Relaxed crystal structures

CoPtO3 (R3c), relaxed in r2SCAN+U:
{"group": "R3c", "cell": {"a": 5.218, "c": 13.504}, "sites": [["Co", "6a", 0, 0, 0.295], ["Pt", "6a", 0, 0, 0.0035], ["O", "18b", 0.0361, 0.361, 0.0731]]}
